Relaxed point defects in TlInSeS (R3m)

Each is one defect in a periodic cell, named by the atoms that it adds and removes. Nearby atoms may have rearranged, and its site needn't be the most stable one. Unless it was free, the lattice is the bulk crystal's, which may come from another functional.

Tl in place of one Se atom (In12S12Se11Tl13, charge -3), relaxed in r2SCAN+rVV10:
48
Lattice="-7.865 2.2704 -7.5325 -1.9663 -7.9465 -7.5325 -9.8313 1.1352 7.5325" pbc="T T T"
Tl -9.803 -5.658 -14.945
In -9.82 -3.427 -11.509
Se -11.892 -2.249 -9.928
Tl -9.899 -5.724 -9.781
Se -5.804 -5.614 -9.746
Se -7.771 -2.213 -9.733
Tl -15.658 -4.518 -7.552
Tl -11.849 -4.392 -7.588
Tl -9.897 -1.181 -7.592
Tl -7.876 -4.565 -7.511
S -4.121 -6.704 -5.664
S -7.866 -0.228 -5.674
S -17.503 -3.292 -5.492
S -11.844 -0.024 -5.355
S -7.928 -6.83 -5.326
S -9.87 -3.452 -5.332
S -5.9 -3.402 -5.349
S -13.783 -3.442 -5.219
In -9.825 1.135 -4.103
In -5.893 -5.688 -3.981
In -7.87 -2.263 -3.974
In -5.918 1.152 -4
In -9.864 -5.692 -3.903
In -11.803 -2.296 -3.913
In -3.946 -2.276 -3.888
In -13.778 1.142 -3.898
In -13.749 -5.667 -3.826
In -15.735 -2.27 -3.836
Se -7.885 -4.556 -2.4
Se -9.846 -1.215 -2.403
Se -5.937 -1.211 -2.384
Se -13.687 -1.099 -2.38
Se -11.86 2.302 -2.392
Se -11.781 -4.57 -2.304
Se -1.973 -1.136 -2.277
Se -15.744 2.304 -2.302
Tl -5.886 -3.397 -0.162
Tl -13.717 -3.313 -0.063
Tl -7.815 -0.133 -0.056
Tl -15.621 -0.013 -0.064
Tl -11.769 0.017 -0.084
Tl -4.009 -0.018 -0.065
Tl -9.767 -3.356 -0.017
S -9.83 1.133 2.23
S -7.898 -2.274 2.326
S -11.739 -2.218 2.294
S -13.687 1.15 2.295
In -9.817 -1.128 3.709

Tl in place of one Se atom (In12S12Se11Tl13, charge +2, atomic moments summing to 0.5 μB), relaxed in r2SCAN+rVV10:
48
Lattice="-7.865 2.2704 -7.5325 -1.9663 -7.9465 -7.5325 -9.8313 1.1352 7.5325" pbc="T T T"
In -9.84 -3.244 -11.731
Se -6.04 -5.67 -9.977
Se -7.927 -2.403 -9.962
Se -11.728 -2.36 -9.882
Tl -9.658 -5.594 -9.543
Tl -15.696 -4.573 -7.605
Tl -9.769 -1.174 -7.611
Tl -11.828 -4.51 -7.339
Tl -7.782 -4.496 -7.205
S -17.714 -3.421 -5.437
S -11.886 -0.048 -5.429
S -7.862 -6.811 -5.279
S -3.908 -6.829 -5.341
S -13.758 -3.428 -5.343
S -9.83 -3.4 -5.281
S -7.865 0.044 -5.328
S -5.884 -3.394 -5.217
In -5.738 1.041 -4.221
In -9.983 1.056 -4.176
In -15.741 -2.277 -3.972
In -13.773 -5.683 -3.907
In -9.854 -5.69 -3.859
In -11.811 -2.265 -3.909
In -7.864 -2.256 -3.852
In -13.766 1.122 -3.907
In -5.892 -5.679 -3.85
In -3.936 -2.277 -3.826
Se -13.783 -1.147 -2.384
Se -9.798 -1.016 -2.409
Se -5.943 -1.013 -2.36
Se -11.679 2.243 -2.406
Se -11.845 -4.508 -2.345
Se -7.887 -4.549 -2.331
Se -1.983 -1.144 -2.35
Se -15.727 2.215 -2.346
Tl -13.834 -3.376 -0.067
Tl -9.846 -3.361 -0.073
Tl -5.907 -3.401 -0.147
Tl -15.749 -0.072 -0.073
Tl -11.751 0.018 -0.128
Tl -3.943 0.085 -0.083
Tl -7.862 -0.059 0.193
S -11.822 -2.168 2.133
S -13.671 1.05 2.122
S -7.883 -2.266 2.2
S -9.813 1.141 2.236
In -9.845 -1.15 3.633
Tl -9.832 1.136 7.452

Tl in place of one Se atom (In12S12Se11Tl13, charge -2, atomic moments summing to 0.6 μB), relaxed in r2SCAN+rVV10:
48
Lattice="-7.865 2.2704 -7.5325 -1.9663 -7.9465 -7.5325 -9.8313 1.1352 7.5325" pbc="T T T"
In -9.841 -3.436 -11.531
Se -11.884 -2.244 -9.955
Se -5.857 -5.635 -9.767
Se -7.813 -2.247 -9.758
Tl -9.878 -5.715 -9.726
Tl -11.855 -4.361 -7.555
Tl -9.918 -1.186 -7.62
Tl -19.607 -4.507 -7.482
Tl -15.626 -4.537 -7.532
Tl -7.856 -4.549 -7.449
S -4.107 -6.803 -5.627
S -7.944 -0.167 -5.632
S -17.521 -3.306 -5.502
S -5.905 -3.405 -5.357
S -11.894 -0.051 -5.372
S -7.909 -6.829 -5.313
S -9.862 -3.436 -5.312
S -13.781 -3.425 -5.194
In -9.872 1.109 -4.222
In -5.9 -5.684 -3.972
In -7.87 -2.271 -3.962
In -5.934 1.138 -4.017
In -9.86 -5.692 -3.902
In -11.796 -2.28 -3.888
In -3.932 -2.268 -3.902
In -13.763 1.142 -3.877
In -13.755 -5.657 -3.823
In -15.737 -2.274 -3.831
Se -7.889 -4.558 -2.393
Se -5.926 -1.209 -2.408
Se -9.805 -1.085 -2.441
Se -11.731 2.272 -2.435
Se -11.766 -4.537 -2.299
Se -13.687 -1.096 -2.33
Se -1.957 -1.129 -2.29
Se -15.706 2.298 -2.298
Tl -5.914 -3.415 -0.181
Tl -13.74 -3.351 -0.063
Tl -15.674 -0.009 -0.066
Tl -4.022 -0.036 -0.094
Tl -9.772 -3.319 0.002
Tl -7.789 -0.152 -0.015
Tl -11.746 0.034 -0.048
S -9.823 1.138 2.247
S -7.882 -2.285 2.347
S -11.747 -2.23 2.274
S -13.702 1.149 2.274
In -9.809 -1.138 3.708

Tl in place of one In atom (In11S12Se12Tl13, charge -2), relaxed in r2SCAN+rVV10:
48
Lattice="-7.865 2.2704 -7.5325 -1.9663 -7.9465 -7.5325 -9.8313 1.1352 7.5325" pbc="T T T"
In -9.819 -3.426 -11.448
Se -9.83 -5.676 -9.875
Se -5.929 -5.686 -9.92
Se -11.75 -2.271 -9.866
Se -7.89 -2.295 -9.918
Tl -15.788 -4.566 -7.666
Tl -4.027 -4.517 -7.558
Tl -5.92 -1.235 -7.562
Tl -9.805 -0.984 -7.555
Tl -11.729 -4.533 -7.459
Tl -7.873 -4.549 -7.456
S -7.525 -6.965 -5.435
S -17.684 -3.401 -5.351
S -13.763 -3.429 -5.39
S -9.787 -3.039 -5.438
S -3.883 -6.808 -5.295
S -7.831 0.035 -5.296
S -5.942 -3.433 -5.226
S -11.752 0.024 -5.231
In -13.786 -5.682 -3.998
Tl -9.835 -5.679 -4.01
In -15.745 -2.282 -3.971
In -11.772 -2.268 -3.91
In -3.94 -2.28 -3.908
In -9.813 1.143 -3.883
In -13.75 1.151 -3.908
In -5.907 1.153 -3.915
In -5.876 -5.695 -3.84
In -7.866 -2.243 -3.84
Se -13.816 -1.168 -2.469
Se -1.923 -1.113 -2.469
Se -12.004 -4.447 -2.279
Se -9.813 -1.106 -2.272
Se -5.869 -1.095 -2.335
Se -15.755 2.045 -2.277
Se -11.763 2.266 -2.271
Se -7.71 -4.45 -2.178
Tl -11.765 -6.792 -0.143
Tl -9.88 -3.448 -0.134
Tl -5.819 -3.366 -0.045
Tl -11.942 -0.085 -0.019
Tl -3.788 -0.052 -0.027
Tl -7.82 0.053 0.068
S -10.111 0.965 1.959
S -7.884 -2.265 2.144
S -11.846 -2.332 2.195
S -13.836 1.122 2.197
In -9.845 -1.158 3.536

In in place of one S atom (In13S11Se12Tl12, charge +1), relaxed in r2SCAN+rVV10:
48
Lattice="-7.865 2.2704 -7.5325 -1.9663 -7.9465 -7.5325 -9.8313 1.1352 7.5325" pbc="T T T"
In -9.948 -3.251 -11.491
Se -9.799 -5.65 -9.98
Se -5.857 -5.652 -9.866
Se -11.851 -2.252 -9.947
Se -7.829 -2.273 -9.872
Tl -15.71 -4.552 -7.71
Tl -11.747 -4.551 -7.662
Tl -7.889 -4.571 -7.581
Tl -3.905 -4.625 -7.518
Tl -9.884 -1.181 -7.536
Tl -13.777 -1.123 -7.476
Tl -5.94 -1.099 -7.521
In -17.942 -3.524 -5.579
S -4.064 -6.881 -5.385
S -5.932 -3.43 -5.393
S -7.985 -0.067 -5.416
S -7.903 -6.842 -5.315
S -13.816 -3.364 -5.26
S -9.87 -3.43 -5.333
S -11.832 -0.019 -5.286
In -5.936 -5.696 -3.977
In -7.894 -2.282 -4.007
In -3.977 -2.288 -3.964
In -5.799 0.988 -3.994
In -9.812 1.143 -3.951
In -13.737 -5.674 -3.918
In -9.821 -5.673 -3.909
In -11.776 -2.268 -3.916
In -13.751 1.142 -3.903
In -15.505 -2.149 -3.617
Se -7.862 -4.529 -2.38
Se -9.786 -1.155 -2.377
Se -5.911 -1.158 -2.441
Se -11.773 -4.521 -2.343
Se -1.9 -1.096 -2.264
Se -15.703 2.278 -2.329
Se -11.808 2.31 -2.344
Se -13.613 -1.058 -2.199
Tl -9.847 -3.349 -0.17
Tl -7.843 0.053 -0.132
Tl -3.996 -0.038 -0.004
Tl -11.651 0.056 0.045
S -11.822 -2.095 2.222
S -13.608 1.025 2.185
S -7.858 -2.339 2.283
S -9.787 1.149 2.253
In -9.816 -1.122 3.631
Tl -9.879 1.104 7.233

In in place of one S atom (In13S11Se12Tl12, charge +3), loosely relaxed in r2SCAN+rVV10:
48
Lattice="-7.865 2.2704 -7.5325 -1.9663 -7.9465 -7.5325 -9.8313 1.1352 7.5325" pbc="T T T"
In -10.082 -3.275 -11.255
Se -5.959 -5.634 -10.046
Se -7.856 -2.351 -10.046
Se -9.779 -5.646 -9.942
Se -11.903 -2.182 -9.797
Tl -15.723 -4.561 -7.841
Tl -3.979 -4.606 -7.549
Tl -11.744 -4.548 -7.549
Tl -7.855 -4.536 -7.512
Tl -9.787 -1.16 -7.535
Tl -5.971 -1.147 -7.55
Tl -13.768 -1.137 -7.389
In -17.766 -3.431 -5.682
S -7.85 -6.817 -5.301
S -3.926 -6.805 -5.268
S -13.765 -3.386 -5.324
S -9.829 -3.395 -5.298
S -5.922 -3.421 -5.323
S -11.744 0.029 -5.274
S -7.86 0.001 -5.272
In -13.781 -5.683 -3.981
In -3.961 -2.286 -3.995
In -9.839 -5.684 -3.911
In -5.923 -5.672 -3.91
In -11.747 -2.256 -3.908
In -7.874 -2.292 -3.911
In -13.725 1.166 -3.912
In -9.796 1.155 -3.892
In -15.461 -2.119 -3.759
In -5.913 0.857 -3.727
Se -11.822 -4.536 -2.359
Se -1.949 -1.129 -2.393
Se -15.733 2.241 -2.358
Se -7.891 -4.552 -2.328
Se -5.874 -1.269 -2.271
Se -9.799 -1.168 -2.271
Se -13.637 -1.064 -2.256
Se -11.807 2.31 -2.277
Tl -9.848 -3.39 -0.313
Tl -3.927 0.038 -0.002
Tl -7.838 0.053 -0.017
Tl -11.757 0.023 0.09
S -11.837 -2.301 2.167
S -7.845 -2.286 2.207
S -13.816 1.12 2.163
S -9.817 1.136 2.216
In -9.843 -1.155 3.554
Tl -9.899 1.087 7.154

In in place of one S atom (In13S11Se12Tl12, charge -1), relaxed in r2SCAN+rVV10:
48
Lattice="-7.865 2.2704 -7.5325 -1.9663 -7.9465 -7.5325 -9.8313 1.1352 7.5325" pbc="T T T"
In -9.967 -3.34 -11.574
Se -11.84 -2.284 -10
Se -9.861 -5.692 -9.944
Se -5.852 -5.741 -9.798
Se -7.9 -2.198 -9.799
Tl -7.856 -4.535 -7.682
Tl -15.713 -4.559 -7.613
Tl -11.709 -4.59 -7.581
Tl -3.951 -4.647 -7.58
Tl -9.938 -1.195 -7.589
Tl -5.991 -1.114 -7.574
Tl -13.739 -1.119 -7.413
S -4.145 -6.932 -5.414
In -17.651 -3.382 -5.364
S -5.905 -3.418 -5.406
S -8.063 -0.13 -5.421
S -7.886 -6.777 -5.295
S -13.556 -3.454 -5.341
S -9.811 -3.445 -5.298
S -11.84 -0.025 -5.205
In -5.943 -5.674 -3.972
In -7.88 -2.312 -3.98
In -3.925 -2.269 -3.96
In -5.913 0.984 -4.046
In -13.749 -5.669 -3.886
In -9.821 -5.673 -3.886
In -11.758 -2.288 -3.868
In -15.605 -2.197 -3.911
In -9.836 1.127 -3.917
In -13.758 1.176 -3.862
Se -5.925 -1.167 -2.47
Se -11.755 -4.541 -2.297
Se -7.852 -4.529 -2.331
Se -9.786 -1.184 -2.317
Se -13.759 -1.135 -2.296
Se -1.932 -1.113 -2.276
Se -15.708 2.303 -2.289
Se -11.817 2.327 -2.307
Tl -9.838 -3.38 -0.072
Tl -4.036 -0.054 -0.052
Tl -7.856 0.102 -0.054
Tl -11.757 0.013 0.026
S -11.786 -2.084 2.179
S -7.804 -2.065 2.198
S -13.597 1.048 2.167
S -9.802 1.147 2.264
In -9.817 -1.122 3.655
Tl -9.841 1.138 7.497

In in place of one S atom (In13S11Se12Tl12, charge -3), relaxed in r2SCAN+rVV10:
48
Lattice="-7.865 2.2704 -7.5325 -1.9663 -7.9465 -7.5325 -9.8313 1.1352 7.5325" pbc="T T T"
In -9.808 -3.425 -11.484
Se -11.836 -2.334 -9.996
Se -9.946 -5.746 -9.841
Se -5.78 -5.735 -9.644
Se -7.86 -2.133 -9.632
Tl -7.903 -4.568 -7.741
Tl -11.805 -4.594 -7.563
Tl -15.625 -4.785 -7.506
Tl -13.833 -1.181 -7.468
Tl -9.936 -1.18 -7.549
In -17.587 -3.342 -5.593
S -4.099 -6.88 -5.502
S -7.994 -0.114 -5.512
S -7.912 -6.767 -5.351
S -9.818 -3.467 -5.364
S -5.894 -3.409 -5.39
S -11.892 -0.047 -5.359
S -13.605 -3.478 -5.311
In -9.835 1.132 -4.068
In -5.935 -5.685 -4.003
In -7.889 -2.295 -4.008
In -5.902 1.157 -3.962
In -9.811 -5.662 -3.89
In -11.774 -2.283 -3.942
In -3.923 -2.274 -3.88
In -13.756 1.168 -3.918
In -13.748 -5.67 -3.826
In -15.713 -2.255 -3.819
Se -9.818 -1.098 -2.516
Se -5.974 -1.138 -2.464
Se -11.757 2.277 -2.494
Se -7.861 -4.533 -2.361
Se -13.729 -1.124 -2.373
Se -11.736 -4.521 -2.313
Se -1.971 -1.141 -2.263
Se -15.693 2.316 -2.308
Tl -11.782 -6.775 -0.071
Tl -13.72 -3.396 0.006
Tl -9.905 -3.182 0.031
Tl -4.036 -0.058 -0.015
Tl -15.688 0.015 -0.006
Tl -7.919 0.011 -0.041
Tl -11.793 -0.003 0.115
S -7.836 -2.09 2.239
S -11.774 -2.124 2.268
S -13.611 1.055 2.286
S -9.818 1.143 2.278
In -9.822 -1.127 3.701

In in place of one S atom (In13S11Se12Tl12, charge +2, atomic moments summing to 0.6 μB), relaxed in r2SCAN+rVV10:
48
Lattice="-7.865 2.2704 -7.5325 -1.9663 -7.9465 -7.5325 -9.8313 1.1352 7.5325" pbc="T T T"
In -10.012 -3.269 -11.366
Se -9.776 -5.642 -9.968
Se -5.909 -5.641 -9.965
Se -7.842 -2.313 -9.965
Se -11.872 -2.21 -9.87
Tl -15.72 -4.542 -7.771
Tl -11.745 -4.546 -7.603
Tl -3.94 -4.62 -7.542
Tl -7.862 -4.545 -7.539
Tl -9.834 -1.162 -7.543
Tl -5.961 -1.117 -7.543
Tl -13.78 -1.129 -7.447
In -17.899 -3.508 -5.62
S -5.919 -3.422 -5.365
S -7.867 -6.832 -5.309
S -3.987 -6.834 -5.315
S -13.782 -3.374 -5.305
S -9.847 -3.402 -5.317
S -11.781 0.012 -5.289
S -7.912 -0.032 -5.335
In -13.759 -5.676 -3.957
In -7.876 -2.286 -3.954
In -3.961 -2.283 -3.996
In -9.831 -5.677 -3.921
In -5.925 -5.678 -3.939
In -11.763 -2.255 -3.917
In -5.862 0.932 -3.865
In -9.805 1.149 -3.919
In -13.735 1.151 -3.91
In -15.492 -2.138 -3.715
Se -11.799 -4.529 -2.362
Se -7.876 -4.541 -2.366
Se -5.885 -1.208 -2.359
Se -15.72 2.262 -2.354
Se -9.792 -1.152 -2.325
Se -1.924 -1.112 -2.341
Se -11.803 2.309 -2.308
Se -13.636 -1.067 -2.24
Tl -9.832 -3.384 -0.245
Tl -7.837 0.052 -0.073
Tl -3.954 0 -0.012
Tl -11.718 0.027 0.057
S -7.849 -2.304 2.235
S -11.829 -2.214 2.193
S -13.719 1.076 2.168
S -9.805 1.14 2.222
In -9.827 -1.139 3.587
Tl -9.889 1.098 7.176

In in place of one S atom (In13S11Se12Tl12, charge -2, atomic moments summing to 0.6 μB), relaxed in r2SCAN+rVV10:
48
Lattice="-7.865 2.2704 -7.5325 -1.9663 -7.9465 -7.5325 -9.8313 1.1352 7.5325" pbc="T T T"
In -9.892 -3.393 -11.515
Se -11.836 -2.307 -9.998
Se -9.908 -5.724 -9.881
Se -5.815 -5.736 -9.729
Se -7.88 -2.169 -9.724
Tl -7.877 -4.553 -7.698
Tl -11.768 -4.596 -7.572
Tl -9.939 -1.19 -7.564
Tl -15.66 -4.659 -7.539
Tl -3.915 -4.594 -7.548
Tl -13.798 -1.154 -7.429
S -4.117 -6.905 -5.458
In -17.627 -3.363 -5.485
S -8.021 -0.117 -5.471
S -5.901 -3.413 -5.399
S -7.901 -6.771 -5.332
S -13.578 -3.461 -5.324
S -9.813 -3.461 -5.345
S -11.872 -0.039 -5.298
In -5.94 -5.681 -3.988
In -7.887 -2.305 -3.998
In -9.838 1.125 -3.997
In -5.915 1.077 -3.995
In -13.745 -5.668 -3.852
In -9.815 -5.668 -3.886
In -11.761 -2.287 -3.912
In -3.924 -2.268 -3.922
In -15.661 -2.229 -3.857
In -13.759 1.173 -3.894
Se -5.948 -1.148 -2.473
Se -7.86 -4.534 -2.353
Se -9.806 -1.135 -2.437
Se -11.783 2.29 -2.422
Se -11.742 -4.53 -2.307
Se -13.738 -1.127 -2.339
Se -1.953 -1.127 -2.275
Se -15.699 2.313 -2.295
Tl -11.791 -6.788 -0.053
Tl -9.87 -3.277 -0.001
Tl -4.038 -0.056 -0.029
Tl -15.756 0.023 -0.021
Tl -7.893 0.045 -0.045
Tl -11.764 0.007 0.083
S -11.78 -2.099 2.226
S -7.82 -2.079 2.222
S -13.6 1.056 2.219
S -9.808 1.145 2.271
In -9.816 -1.122 3.685

In in place of one Se atom (In13S12Se11Tl12, charge +1), relaxed in r2SCAN+rVV10:
48
Lattice="-7.865 2.2704 -7.5325 -1.9663 -7.9465 -7.5325 -9.8313 1.1352 7.5325" pbc="T T T"
In -9.865 -3.461 -11.574
Se -6.073 -5.664 -10.013
Se -7.892 -2.426 -9.844
Se -11.801 -2.343 -9.791
In -9.316 -5.58 -9.514
Tl -15.638 -4.584 -7.622
Tl -4.021 -4.487 -7.553
Tl -9.796 -1.179 -7.635
Tl -11.754 -4.582 -7.48
Tl -7.713 -4.528 -7.161
S -17.63 -3.389 -5.564
S -4.015 -6.804 -5.398
S -13.745 -3.411 -5.374
S -11.91 -0.032 -5.441
S -7.885 0.077 -5.425
S -9.807 -3.418 -5.309
S -7.895 -6.813 -5.231
S -5.85 -3.376 -5.155
In -5.746 1.085 -4.36
In -9.983 1.099 -4.212
In -13.755 -5.672 -3.95
In -15.734 -2.271 -3.978
In -11.806 -2.258 -3.967
In -7.871 -2.236 -3.887
In -13.786 1.117 -3.881
In -9.883 -5.695 -3.85
In -5.92 -5.682 -3.806
In -3.933 -2.287 -3.778
Se -9.809 -0.988 -2.487
Se -11.865 -4.48 -2.36
Se -13.754 -1.157 -2.38
Se -6.003 -0.901 -2.432
Se -11.682 2.206 -2.4
Se -7.928 -4.522 -2.309
Se -2.008 -1.112 -2.313
Se -15.759 2.218 -2.304
Tl -5.957 -3.295 -0.184
Tl -11.813 -6.736 -0.073
Tl -15.723 -0.113 -0.105
Tl -11.717 -0.083 -0.069
Tl -4.016 0.107 -0.095
Tl -9.882 -3.283 -0.048
Tl -7.881 -0.081 0.094
S -13.623 1.04 2.119
S -11.823 -2.296 2.288
S -7.911 -2.287 2.278
S -9.819 1.111 2.256
In -9.871 -1.191 3.689

In in place of one Se atom (In13S12Se11Tl12, charge +3), relaxed in r2SCAN+rVV10:
48
Lattice="-7.865 2.2704 -7.5325 -1.9663 -7.9465 -7.5325 -9.8313 1.1352 7.5325" pbc="T T T"
In -9.826 -3.201 -11.692
Se -5.998 -5.654 -9.985
Se -7.891 -2.365 -9.986
Se -11.731 -2.314 -9.87
In -9.777 -5.657 -9.526
Tl -15.73 -4.564 -7.603
Tl -9.74 -1.155 -7.603
Tl -11.78 -4.528 -7.292
Tl -7.818 -4.505 -7.218
S -13.726 -3.453 -5.416
S -17.748 -3.437 -5.372
S -11.882 -0.05 -5.446
S -7.855 -6.808 -5.287
S -3.866 -6.846 -5.253
S -9.829 -3.394 -5.286
S -5.946 -3.432 -5.274
S -7.864 0.076 -5.243
In -5.717 1.033 -4.157
In -10.023 1.028 -4.142
In -15.747 -2.281 -4.015
In -13.769 -5.684 -3.916
In -9.846 -5.684 -3.855
In -11.814 -2.274 -3.923
In -3.925 -2.272 -3.86
In -13.773 1.125 -3.93
In -5.887 -5.676 -3.838
In -7.859 -2.26 -3.838
Se -11.843 -4.509 -2.366
Se -13.802 -1.155 -2.442
Se -1.972 -1.138 -2.369
Se -9.796 -1.037 -2.375
Se -15.719 2.217 -2.372
Se -11.695 2.252 -2.375
Se -7.883 -4.551 -2.331
Se -5.899 -1.065 -2.341
Tl -5.902 -3.409 -0.15
Tl -13.804 -3.402 -0.066
Tl -9.856 -3.401 -0.073
Tl -15.751 -0.03 -0.066
Tl -11.792 0.003 -0.147
Tl -3.906 0.094 -0.071
Tl -7.845 0.003 0.239
S -11.838 -2.169 2.117
S -7.885 -2.212 2.111
S -13.694 1.049 2.118
S -9.814 1.141 2.207
In -9.841 -1.137 3.615
Tl -9.829 1.13 7.443

In in place of one Se atom (In13S12Se11Tl12, charge -1), relaxed in r2SCAN+rVV10:
48
Lattice="-7.865 2.2704 -7.5325 -1.9663 -7.9465 -7.5325 -9.8313 1.1352 7.5325" pbc="T T T"
In -9.875 -3.48 -11.495
Se -5.892 -5.64 -9.762
Se -7.836 -2.28 -9.764
In -9.806 -5.68 -9.632
Tl -9.921 -1.184 -7.661
Tl -15.607 -4.568 -7.474
Tl -19.558 -4.478 -7.528
Tl -11.845 -4.364 -7.543
Tl -7.84 -4.53 -7.408
S -4.068 -6.866 -5.591
S -7.984 -0.096 -5.589
S -17.544 -3.323 -5.475
S -5.905 -3.402 -5.37
S -11.983 -0.1 -5.432
S -7.892 -6.834 -5.318
S -9.865 -3.411 -5.309
S -13.79 -3.419 -5.175
In -9.984 1.052 -4.381
In -5.911 -5.666 -3.971
In -7.865 -2.279 -3.958
In -5.974 1.124 -3.964
In -9.861 -5.692 -3.92
In -11.797 -2.27 -3.884
In -3.918 -2.265 -3.917
In -13.759 1.142 -3.881
In -13.761 -5.646 -3.813
In -15.73 -2.273 -3.821
Se -9.753 -0.935 -2.502
Se -11.59 2.252 -2.505
Se -7.908 -4.566 -2.406
Se -4.02 -4.502 -2.433
Se -5.909 -1.233 -2.411
Se -11.748 -4.497 -2.303
Se -13.675 -1.084 -2.294
Se -1.934 -1.121 -2.303
Se -15.665 2.29 -2.307
Tl -5.971 -3.468 -0.203
Tl -13.746 -3.357 -0.07
Tl -15.698 -0.007 -0.074
Tl -4.021 -0.045 -0.139
Tl -9.781 -3.288 0.05
Tl -7.782 -0.146 0.005
Tl -11.736 0.046 -0.004
S -11.75 -2.27 2.279
S -9.822 1.141 2.254
S -13.738 1.163 2.288
S -7.877 -2.299 2.357
In -9.802 -1.152 3.708

In in place of one Se atom (In13S12Se11Tl12, charge -3), relaxed in r2SCAN+rVV10:
48
Lattice="-7.865 2.2704 -7.5325 -1.9663 -7.9465 -7.5325 -9.8313 1.1352 7.5325" pbc="T T T"
Tl -9.801 -5.655 -14.935
In -9.817 -3.43 -11.468
Se -11.9 -2.238 -9.929
In -9.894 -5.727 -9.824
Se -5.792 -5.614 -9.741
Se -7.768 -2.205 -9.727
Tl -11.822 -4.417 -7.632
Tl -9.897 -1.177 -7.588
Tl -7.901 -4.581 -7.549
Tl -15.659 -4.514 -7.546
S -7.869 -0.221 -5.66
S -4.118 -6.711 -5.645
S -17.507 -3.292 -5.478
S -5.898 -3.401 -5.361
S -7.931 -6.828 -5.335
S -9.871 -3.457 -5.343
S -11.829 -0.012 -5.339
S -13.779 -3.441 -5.223
In -9.823 1.135 -4.062
In -5.897 -5.685 -3.987
In -7.87 -2.267 -3.982
In -5.918 1.16 -3.964
In -9.863 -5.692 -3.911
In -11.803 -2.301 -3.92
In -3.945 -2.275 -3.899
In -13.783 1.142 -3.903
In -13.745 -5.668 -3.829
In -15.731 -2.269 -3.835
Se -7.885 -4.555 -2.405
Se -9.852 -1.232 -2.401
Se -5.932 -1.221 -2.388
Se -13.686 -1.1 -2.382
Se -11.878 2.305 -2.388
Se -11.777 -4.573 -2.309
Se -1.974 -1.136 -2.281
Se -15.744 2.307 -2.305
Tl -5.894 -3.398 -0.149
Tl -13.712 -3.317 -0.054
Tl -7.824 -0.1 -0.095
Tl -15.622 -0.009 -0.057
Tl -11.769 0.016 -0.089
Tl -4.006 -0.02 -0.061
Tl -9.766 -3.352 -0.007
S -9.833 1.131 2.223
S -7.896 -2.275 2.326
S -11.735 -2.238 2.306
S -13.702 1.164 2.305
In -9.816 -1.126 3.707

In in place of one Se atom (In13S12Se11Tl12, charge +2, atomic moments summing to 0.5 μB), relaxed in r2SCAN+rVV10:
48
Lattice="-7.865 2.2704 -7.5325 -1.9663 -7.9465 -7.5325 -9.8313 1.1352 7.5325" pbc="T T T"
In -9.858 -3.286 -11.712
Se -6.071 -5.664 -9.983
Se -11.747 -2.351 -9.853
Se -7.928 -2.428 -9.944
In -9.262 -5.44 -9.544
Tl -15.681 -4.589 -7.614
Tl -4.026 -4.518 -7.601
Tl -9.787 -1.18 -7.609
Tl -5.929 -1.233 -7.625
Tl -11.756 -4.573 -7.443
Tl -7.754 -4.487 -7.101
S -17.698 -3.405 -5.489
S -13.754 -3.433 -5.371
S -11.883 -0.038 -5.42
S -7.875 -6.799 -5.258
S -3.925 -6.839 -5.32
S -9.821 -3.418 -5.278
S -7.887 0.041 -5.338
S -5.887 -3.397 -5.182
In -5.764 1.044 -4.275
In -9.974 1.062 -4.141
In -15.737 -2.277 -4.006
In -13.773 -5.684 -3.934
In -11.818 -2.271 -3.932
In -13.781 1.119 -3.91
In -9.875 -5.699 -3.842
In -5.906 -5.684 -3.816
In -7.874 -2.258 -3.84
In -3.944 -2.278 -3.801
Se -13.789 -1.157 -2.398
Se -9.814 -1.024 -2.419
Se -5.951 -1 -2.364
Se -11.699 2.226 -2.396
Se -7.911 -4.551 -2.308
Se -11.873 -4.504 -2.348
Se -1.991 -1.137 -2.344
Se -15.747 2.197 -2.333
Tl -11.808 -6.797 -0.086
Tl -5.917 -3.382 -0.145
Tl -9.87 -3.329 -0.071
Tl -11.765 -0.012 -0.116
Tl -3.962 0.086 -0.079
Tl -7.883 0.008 0.114
S -13.674 1.041 2.126
S -7.896 -2.261 2.194
S -11.838 -2.195 2.172
S -9.821 1.132 2.24
In -9.854 -1.153 3.626

In in place of one Se atom (In13S12Se11Tl12, charge -2, atomic moments summing to 0.6 μB), relaxed in r2SCAN+rVV10:
48
Lattice="-7.865 2.2704 -7.5325 -1.9663 -7.9465 -7.5325 -9.8313 1.1352 7.5325" pbc="T T T"
In -9.848 -3.45 -11.494
In -9.884 -5.719 -9.757
Se -5.849 -5.636 -9.757
Se -7.81 -2.238 -9.752
Tl -11.833 -4.375 -7.593
Tl -9.917 -1.186 -7.621
Tl -7.889 -4.563 -7.48
Tl -19.601 -4.504 -7.484
Tl -15.621 -4.535 -7.511
S -4.099 -6.8 -5.62
S -7.937 -0.161 -5.624
S -17.53 -3.312 -5.484
S -5.91 -3.407 -5.373
S -11.883 -0.045 -5.365
S -7.915 -6.825 -5.321
S -9.863 -3.442 -5.319
S -13.782 -3.42 -5.194
In -9.861 1.117 -4.202
In -5.904 -5.68 -3.981
In -7.87 -2.276 -3.97
In -5.947 1.138 -3.978
In -9.863 -5.692 -3.905
In -11.794 -2.281 -3.893
In -3.936 -2.271 -3.92
In -13.765 1.145 -3.885
In -13.751 -5.649 -3.818
In -15.737 -2.275 -3.827
Se -7.889 -4.559 -2.401
Se -4.026 -4.503 -2.424
Se -5.918 -1.224 -2.411
Se -9.807 -1.097 -2.441
Se -11.743 2.278 -2.438
Se -11.761 -4.534 -2.296
Se -13.684 -1.093 -2.336
Se -1.957 -1.13 -2.299
Se -15.701 2.302 -2.297
Tl -5.916 -3.421 -0.17
Tl -13.743 -3.348 -0.06
Tl -15.674 -0.01 -0.065
Tl -4.021 -0.036 -0.096
Tl -9.764 -3.319 0.018
Tl -7.789 -0.126 -0.05
Tl -11.746 0.033 -0.03
S -9.829 1.137 2.246
S -7.878 -2.29 2.345
S -11.743 -2.247 2.284
S -13.714 1.161 2.287
In -9.801 -1.137 3.709
